Relaxed structures: In0.6875Ga0.3125As/In0.1875Al0.75Ga0.0625As0.5Sb0.5 on In0.75Al0.25As(001)

Each layer is strained to the substrate's lattice, and an alloy is one quasirandom cell.

Bulk In0.1875Al0.75Ga0.0625As0.5Sb0.5, strained in its (001) plane (12 Al, 8 As, 1 Ga, 3 In and 8 Sb atoms), relaxed in r2SCAN+rVV10:
32
Lattice="8.4584 0 0 0 8.4584 0 0 0 11.9582" pbc="T T T"
Al 0.135 0.077 0.784
Al 0.025 4.173 0.888
Al 4.071 8.408 0.906
Ga 4.211 4.277 0.97
As 6.38 4.299 2.235
Sb 6.371 8.385 2.234
As 2.062 0.019 2.345
As 2.084 4.218 2.324
Al 2.011 6.334 3.647
Al 2.099 2.134 3.737
Al 6.47 6.225 3.738
In 6.341 2.211 3.827
As 0.044 6.301 5.144
Sb 4.211 6.318 5.139
As 0.126 2.143 5.241
As 4.09 2.159 5.232
Al 0.028 8.429 6.481
Al 4.209 0.099 6.582
Al 0.115 4.249 6.588
Al 4.097 4.155 6.689
As 2.073 4.283 8.086
Sb 6.366 4.263 8.087
Sb 2.087 8.398 8.12
Sb 6.379 8.424 8.083
Al 2.104 6.21 9.595
In 2.023 2.222 9.718
Al 6.345 6.341 9.707
In 6.464 2.115 9.84
Sb 0.045 6.316 11.243
Sb 4.175 6.311 11.241
Sb 4.201 2.141 11.431
As 0.059 2.157 11.448

A superlattice of the two layers (18 Al, 38 As, 8 Ga, 22 In and 10 Sb atoms), relaxed in r2SCAN:
96
Lattice="8.4584 0 0 0 8.4584 0 0 0 35.6976" pbc="T T T"
In 0.046 4.223 0.613
In 0.018 8.453 0.632
Ga 4.199 0.06 0.661
In 4.18 4.154 0.676
As 2.213 0.004 2.144
As 6.236 0.037 2.081
As 6.358 4.196 2.123
As 2.095 4.225 2.231
In 6.3 6.343 3.623
In 2.136 2.104 3.749
In 6.322 2.119 3.718
In 2.158 6.355 3.733
As 8.421 6.359 5.171
As 8.45 2.103 5.254
As 4.238 2.22 5.339
As 4.271 6.248 5.294
Ga 4.255 4.257 6.771
In 8.431 4.262 6.762
In 4.257 8.444 6.753
In 8.425 8.429 6.764
As 2.221 4.333 8.191
As 6.336 0.003 8.343
As 6.236 4.234 8.283
As 2.117 8.361 8.251
Ga 2.156 6.345 9.649
In 2.151 2.124 9.657
Ga 6.302 2.115 9.665
Ga 6.309 6.349 9.658
As 0 6.326 10.944
As 8.353 2.138 11.024
As 4.33 2.028 11.15
As 4.237 6.435 11.065
In 8.438 8.441 12.524
In 4.272 4.256 12.564
In 8.415 4.254 12.558
Ga 4.259 8.439 12.553
As 2.213 0.007 13.963
As 2.115 4.229 14.034
As 6.254 8.434 14.032
As 6.343 4.258 14.159
In 2.131 6.352 15.547
In 2.152 2.115 15.562
In 6.316 2.084 15.625
In 6.33 6.382 15.685
As 0.032 2.118 17.129
As 4.205 2.123 17.212
As 0.057 6.361 17.17
As 4.173 6.351 17.202
Al 0.118 0.03 18.457
Al 4.103 0.001 18.517
Al 0.033 4.222 18.479
Ga 4.197 4.246 18.553
As 6.376 4.294 19.82
As 2.083 4.208 19.924
Sb 6.362 8.399 19.891
As 2.087 0.033 19.956
Al 2.029 6.335 21.247
Al 6.456 6.213 21.347
Al 2.098 2.135 21.357
In 6.348 2.231 21.454
As 0.047 6.298 22.739
Sb 4.21 6.312 22.767
As 0.131 2.147 22.867
As 4.091 2.164 22.856
Al 0.027 8.423 24.097
Al 4.21 0.099 24.207
Al 0.117 4.256 24.204
Al 4.097 4.154 24.318
As 2.071 4.282 25.707
Sb 6.37 4.262 25.71
Sb 2.083 8.394 25.745
Sb 6.382 8.422 25.711
Al 2.101 6.202 27.22
In 2.022 2.225 27.346
Al 6.35 6.335 27.336
In 6.47 2.117 27.474
Sb 0.049 6.298 28.88
Sb 4.174 6.298 28.861
Sb 4.2 2.146 29.062
As 0.064 2.17 29.091
Al 0.145 0.072 30.355
Al 0.025 4.173 30.524
Al 4.061 8.398 30.473
Ga 4.212 4.28 30.575
Sb 6.371 8.364 31.77
As 2.063 0.003 31.924
As 6.364 4.292 31.876
As 2.102 4.214 31.962
Al 2.121 2.094 33.349
Al 2.011 6.348 33.276
Al 6.46 6.26 33.341
In 6.31 2.146 33.409
As 0.024 6.333 34.732
As 0.11 2.109 34.77
Sb 4.218 6.417 34.763
As 4.098 2.019 34.855
